Relaxed structures from a DFT study of C on O's site next to Sr on Hf's site in HfO2 (P21/c); at a 3-fold site of O

They can include metastable forms, forms that only their symmetry keeps from distorting, and reference structures, such as a clean host or a free molecule. Many lattices were held, and may come from another functional. Learned potentials proposed many of the starting structures, and made any amorphous part.

A supercell with the defect (1 C, 31 Hf, 63 O and 1 Sr atoms, charge +2), relaxed in r2SCAN:
96
Lattice="1.7293 0 -10.4475 9.3624 0 5.2101 -5.1136 -10.3633 0.0068" pbc="T T T"
O -1.32 -8.79 -9.717
Hf 0.446 -2.441 -9.333
Hf -2.656 -10.088 -8.921
O -0.798 -6.097 -8.628
O 4.162 -1.235 -8.515
C 3.503 -2.403 -8.374
O 0.993 -9.135 -7.983
O 1.015 -3.823 -7.897
O 1.435 -6.689 -7.704
O 1.486 -1.247 -7.728
O -1.707 -9.49 -7.115
Hf 0.061 -5.382 -6.767
O 3.439 -4.463 -6.802
Hf 5.131 -0.173 -6.674
Hf 5.163 -5.308 -6.536
Hf 2.274 -2.823 -6.394
Hf -2.838 -7.959 -6.334
Hf 2.19 -7.991 -6.295
Hf 7.338 -2.773 -6.286
O 3.95 -6.944 -6.1
O -1.172 -6.886 -6.014
O 3.935 -1.651 -5.953
O 0.616 -9.1 -5.311
O 5.665 -9.104 -5.333
O 0.636 -3.923 -5.319
O 5.793 -3.882 -5.246
O 1.142 -6.425 -5.105
O 6.226 -6.442 -5.08
O 1.117 -1.244 -5.127
O 6.269 -1.23 -5.118
O -2.156 -8.663 -4.45
O 2.912 -8.608 -4.384
O 8.082 -3.464 -4.416
O 2.951 -3.432 -4.381
Hf -0.434 -2.385 -4.17
Hf -0.441 -7.53 -4.134
Hf 4.615 -7.533 -4.139
Hf 4.662 -2.364 -4.108
Hf -3.302 -10.179 -3.707
Hf 1.779 -10.138 -3.664
Hf 6.909 -4.974 -3.652
Hf 1.745 -4.922 -3.709
O -1.687 -6.082 -3.392
O 3.445 -6.057 -3.359
O 3.488 -0.883 -3.373
O 8.591 -0.863 -3.438
O 0.191 -9.003 -2.709
O 5.278 -8.981 -2.729
O 0.175 -3.838 -2.748
O 5.307 -3.847 -2.683
O 0.676 -6.478 -2.52
O 5.78 -6.505 -2.506
O 0.686 -1.343 -2.522
O 5.814 -1.327 -2.509
O -2.59 -9.482 -1.823
O 7.637 -4.347 -1.79
O 2.515 -9.439 -1.737
O 2.502 -4.245 -1.734
Hf -0.929 -5.391 -1.512
Hf 4.219 -5.383 -1.534
Hf 4.246 -0.197 -1.533
Hf 9.316 -0.24 -1.537
Hf 1.284 -2.742 -1.158
Hf 1.268 -7.932 -1.09
Hf 6.498 -2.826 -1.136
O -2.261 -6.852 -0.818
O 8.184 -1.76 -0.849
O 3.087 -1.682 -0.708
O 2.905 -6.665 -0.544
O -0.197 -3.856 -0.199
O -0.2 -9.144 -0.104
O 4.893 -9.099 -0.142
O 0.012 -6.596 -0.058
O 4.865 -3.928 -0.095
O 5.388 -6.453 0.063
O 0.272 -1.235 0.11
O 5.492 -1.226 0.07
O 7.137 -3.436 0.82
O 2.012 -8.418 0.953
Hf 3.921 -7.723 0.974
Hf 4.109 -2.359 1.003
Hf -1.401 -7.605 1.077
O 2.093 -3.172 1.077
Sr 1.119 -5.291 1.441
Hf 0.933 -10.089 1.528
Hf 6.005 -4.984 1.526
O 7.772 -0.806 1.745
O 4.476 -9.071 2.487
O 4.389 -3.839 2.513
O 4.553 -6.48 2.561
O 4.919 -1.312 2.671
O 1.603 -9.535 3.445
O 6.673 -4.348 3.418
Hf 8.449 -0.225 3.675
Hf 5.536 -8.039 4.122
O 7.327 -1.749 4.377

A supercell with the defect (1 C, 31 Hf, 63 O and 1 Sr atoms, charge +2), relaxed in HSE06:
96
Lattice="1.7293 0 -10.4475 9.3624 0 5.2101 -5.1136 -10.3633 0.0068" pbc="T T T"
Hf 0.44 -2.438 -9.333
Hf -2.657 -10.084 -8.924
O -0.806 -6.111 -8.612
O 4.156 -1.244 -8.511
C 3.503 -2.399 -8.375
O 1.001 -9.138 -7.988
O 1.014 -3.817 -7.895
O 1.425 -6.689 -7.694
O 1.481 -1.241 -7.725
O -1.699 -9.478 -7.132
Hf 0.054 -5.382 -6.764
O 3.455 -4.453 -6.823
Hf 5.129 -0.17 -6.672
Hf 5.162 -5.309 -6.536
Hf 2.281 -2.826 -6.398
Hf -2.833 -7.958 -6.335
Hf 2.193 -7.989 -6.292
Hf 7.345 -2.775 -6.285
O 3.938 -6.93 -6.08
O -1.182 -6.873 -5.996
O 3.927 -1.639 -5.945
O 0.624 -9.1 -5.318
O 5.676 -9.102 -5.34
O 0.647 -3.925 -5.322
O 5.803 -3.883 -5.254
O 1.131 -6.428 -5.096
O 6.213 -6.441 -5.076
O 1.103 -1.241 -5.119
O 6.258 -1.231 -5.115
O -2.145 -8.68 -4.469
O 2.92 -8.623 -4.397
O 8.093 -3.481 -4.435
O 2.962 -3.448 -4.397
Hf -0.436 -2.386 -4.172
Hf -0.445 -7.532 -4.133
Hf 4.609 -7.531 -4.139
Hf 4.657 -2.365 -4.112
Hf -3.296 -10.18 -3.708
Hf 1.783 -10.139 -3.663
Hf 6.912 -4.976 -3.653
Hf 1.748 -4.922 -3.708
O -1.698 -6.102 -3.373
O 3.476 -0.901 -3.357
O 8.58 -0.879 -3.42
O 3.435 -6.071 -3.341
O 0.188 -3.838 -2.755
O 0.201 -9.007 -2.714
O 5.287 -8.98 -2.74
O 5.316 -3.849 -2.689
O 0.665 -6.479 -2.514
O 5.772 -6.503 -2.501
O 0.677 -1.342 -2.513
O 5.803 -1.328 -2.505
O -2.579 -9.47 -1.837
O 2.523 -9.43 -1.755
O 7.644 -4.333 -1.808
O 2.507 -4.235 -1.744
Hf -0.931 -5.398 -1.512
Hf 4.214 -5.383 -1.533
Hf 4.242 -0.202 -1.533
Hf 9.312 -0.242 -1.537
Hf 1.285 -2.74 -1.161
Hf 1.271 -7.937 -1.088
Hf 6.502 -2.826 -1.138
O -2.27 -6.842 -0.799
O 8.176 -1.749 -0.835
O 3.084 -1.677 -0.696
O 2.904 -6.661 -0.535
O -0.191 -3.851 -0.209
O -0.191 -9.149 -0.11
O 4.901 -9.093 -0.15
O 0.009 -6.605 -0.054
O 4.872 -3.924 -0.098
O 5.384 -6.454 0.066
O 0.262 -1.236 0.116
O 5.486 -1.233 0.076
O -3.045 -8.797 0.718
O 7.15 -3.457 0.8
O 2.031 -8.451 0.923
Hf 3.924 -7.725 0.967
Hf 4.11 -2.363 1.003
Hf -1.406 -7.606 1.079
O 2.097 -3.172 1.09
Sr 1.087 -5.276 1.444
Hf 0.935 -10.091 1.528
Hf 6.013 -4.982 1.525
O 7.76 -0.827 1.765
O 4.491 -9.073 2.478
O 4.412 -3.842 2.508
O 4.537 -6.483 2.562
O 4.905 -1.312 2.675
O 1.614 -9.514 3.426
O 6.692 -4.331 3.401
Hf 8.443 -0.225 3.673
Hf 5.545 -8.043 4.123
O 7.314 -1.729 4.396

A supercell with the defect (1 C, 31 Hf, 63 O and 1 Sr atoms, charge +2), relaxed in PBEsol:
96
Lattice="1.7293 0 -10.4475 9.3624 0 5.2101 -5.1136 -10.3633 0.0068" pbc="T T T"
O -1.319 -8.789 -9.718
Hf 0.448 -2.434 -9.335
Hf -2.659 -10.085 -8.923
O -0.798 -6.095 -8.626
O 4.163 -1.234 -8.508
C 3.498 -2.402 -8.364
O 0.997 -9.129 -7.977
O 1.014 -3.822 -7.898
O 1.432 -6.687 -7.703
O 1.49 -1.249 -7.734
O -1.705 -9.489 -7.117
Hf 0.06 -5.386 -6.763
O 3.447 -4.462 -6.811
Hf 5.135 -0.176 -6.673
Hf 5.17 -5.313 -6.538
Hf 2.276 -2.826 -6.396
Hf -2.839 -7.964 -6.335
Hf 2.189 -7.994 -6.295
Hf 7.336 -2.778 -6.287
O 3.948 -6.94 -6.093
O -1.174 -6.886 -6.012
O 3.934 -1.65 -5.955
O 0.617 -9.1 -5.306
O 5.665 -9.104 -5.333
O 0.636 -3.923 -5.318
O 5.794 -3.884 -5.244
O 1.14 -6.424 -5.105
O 6.229 -6.443 -5.078
O 1.115 -1.242 -5.131
O 6.268 -1.231 -5.117
O -2.155 -8.66 -4.45
O 2.915 -8.608 -4.385
O 8.083 -3.462 -4.417
O 2.955 -3.434 -4.388
Hf -0.432 -2.381 -4.171
Hf -0.438 -7.526 -4.133
Hf 4.617 -7.527 -4.138
Hf 4.665 -2.359 -4.108
Hf -3.304 -10.173 -3.708
Hf 1.777 -10.132 -3.663
Hf 6.907 -4.969 -3.652
Hf 1.744 -4.916 -3.71
O -1.688 -6.081 -3.392
O 3.442 -6.057 -3.358
O 3.484 -0.884 -3.372
O 8.591 -0.864 -3.436
O 0.19 -9.003 -2.706
O 5.278 -8.98 -2.727
O 0.175 -3.837 -2.748
O 5.306 -3.846 -2.683
O 0.675 -6.479 -2.521
O 5.778 -6.506 -2.506
O 0.684 -1.344 -2.527
O 5.811 -1.328 -2.509
O -2.59 -9.484 -1.823
O 7.636 -4.348 -1.789
O 2.516 -9.441 -1.742
O 2.503 -4.244 -1.74
Hf -0.926 -5.396 -1.513
Hf 4.22 -5.388 -1.534
Hf 4.247 -0.203 -1.531
Hf 9.316 -0.245 -1.538
Hf 1.281 -2.745 -1.161
Hf 1.267 -7.937 -1.089
Hf 6.493 -2.83 -1.135
O -2.26 -6.851 -0.814
O 8.18 -1.76 -0.848
O 3.084 -1.685 -0.707
O 2.904 -6.67 -0.551
O -0.199 -3.855 -0.201
O -0.202 -9.143 -0.101
O 4.896 -9.099 -0.142
O 0.015 -6.596 -0.057
O 4.864 -3.928 -0.094
O 5.386 -6.45 0.061
O 0.272 -1.234 0.105
O 5.49 -1.223 0.069
O 7.137 -3.435 0.819
O 2.018 -8.427 0.942
Hf 3.924 -7.719 0.971
Hf 4.108 -2.357 1.005
Hf -1.401 -7.601 1.078
O 2.088 -3.174 1.082
Sr 1.084 -5.272 1.448
Hf 0.932 -10.085 1.528
Hf 6.004 -4.979 1.526
O 7.767 -0.811 1.749
O 4.475 -9.071 2.487
O 4.394 -3.838 2.516
O 4.56 -6.485 2.563
O 4.917 -1.309 2.674
O 1.609 -9.53 3.442
O 6.676 -4.348 3.418
Hf 8.452 -0.229 3.675
Hf 5.536 -8.042 4.122
O 7.323 -1.748 4.381

A supercell with the defect (1 C, 31 Hf, 63 O and 1 Sr atoms, charge +2), relaxed in RPBE:
96
Lattice="1.7293 0 -10.4475 9.3624 0 5.2101 -5.1136 -10.3633 0.0068" pbc="T T T"
O -1.329 -8.777 -9.697
Hf 0.457 -2.449 -9.336
Hf -2.659 -10.09 -8.919
O -0.781 -6.07 -8.658
O 4.168 -1.232 -8.525
C 3.506 -2.412 -8.361
O 0.977 -9.128 -7.977
O 1.02 -3.831 -7.903
O 1.456 -6.684 -7.721
O 1.495 -1.26 -7.734
O -1.723 -9.513 -7.089
Hf 0.075 -5.38 -6.775
O 3.407 -4.498 -6.772
Hf 5.136 -0.174 -6.672
Hf 5.162 -5.305 -6.536
Hf 2.273 -2.825 -6.392
Hf -2.839 -7.96 -6.331
Hf 2.19 -7.989 -6.301
Hf 7.333 -2.77 -6.289
O 3.974 -6.977 -6.137
O -1.15 -6.913 -6.046
O 3.951 -1.669 -5.963
O 0.605 -9.101 -5.3
O 5.648 -9.11 -5.324
O 0.619 -3.922 -5.314
O 5.78 -3.882 -5.234
O 1.159 -6.419 -5.117
O 6.245 -6.441 -5.086
O 1.132 -1.242 -5.139
O 6.288 -1.226 -5.122
O -2.176 -8.629 -4.419
O 2.893 -8.574 -4.356
O 2.933 -3.402 -4.351
O 8.063 -3.429 -4.385
Hf -0.436 -2.381 -4.171
Hf -0.436 -7.525 -4.137
Hf 4.62 -7.534 -4.143
Hf 4.666 -2.36 -4.102
Hf -3.309 -10.176 -3.708
Hf 1.779 -10.134 -3.664
Hf 6.907 -4.97 -3.65
Hf 1.743 -4.917 -3.712
O 8.616 -0.83 -3.472
O -1.665 -6.042 -3.428
O 3.46 -6.035 -3.387
O 3.508 -0.848 -3.399
O 0.178 -8.995 -2.702
O 5.264 -8.98 -2.718
O 0.155 -3.836 -2.741
O 5.294 -3.843 -2.675
O 0.691 -6.477 -2.527
O 5.791 -6.511 -2.514
O 0.698 -1.346 -2.535
O 5.829 -1.328 -2.512
O -2.612 -9.506 -1.798
O 7.62 -4.378 -1.756
O 2.502 -9.454 -1.7
O 2.492 -4.262 -1.72
Hf -0.927 -5.381 -1.512
Hf 4.223 -5.387 -1.538
Hf 4.246 -0.192 -1.533
Hf 9.318 -0.24 -1.538
Hf 1.282 -2.747 -1.16
Hf 1.263 -7.924 -1.091
Hf 6.494 -2.828 -1.134
O -2.242 -6.878 -0.856
O 8.201 -1.789 -0.88
O 3.093 -1.698 -0.725
O 2.9 -6.664 -0.549
O -0.193 -3.868 -0.182
O -0.211 -9.135 -0.097
O 4.877 -9.103 -0.134
O 0.019 -6.576 -0.06
O 4.851 -3.939 -0.091
O 5.392 -6.452 0.059
O 0.287 -1.232 0.099
O 5.502 -1.21 0.061
O 7.105 -3.392 0.862
O 1.974 -8.351 1.014
Hf 3.91 -7.72 0.981
Hf 4.113 -2.355 0.999
Hf -1.395 -7.6 1.074
O 2.088 -3.19 1.086
Sr 1.176 -5.332 1.437
Hf 0.936 -10.079 1.53
Hf 5.997 -4.987 1.529
O 7.801 -0.755 1.702
O 4.459 -9.065 2.498
O 4.358 -3.836 2.52
O 4.562 -6.476 2.555
O 4.937 -1.309 2.665
O 1.577 -9.578 3.484
O 6.636 -4.388 3.454
Hf 8.453 -0.226 3.677
Hf 5.528 -8.033 4.12
O 7.357 -1.797 4.331
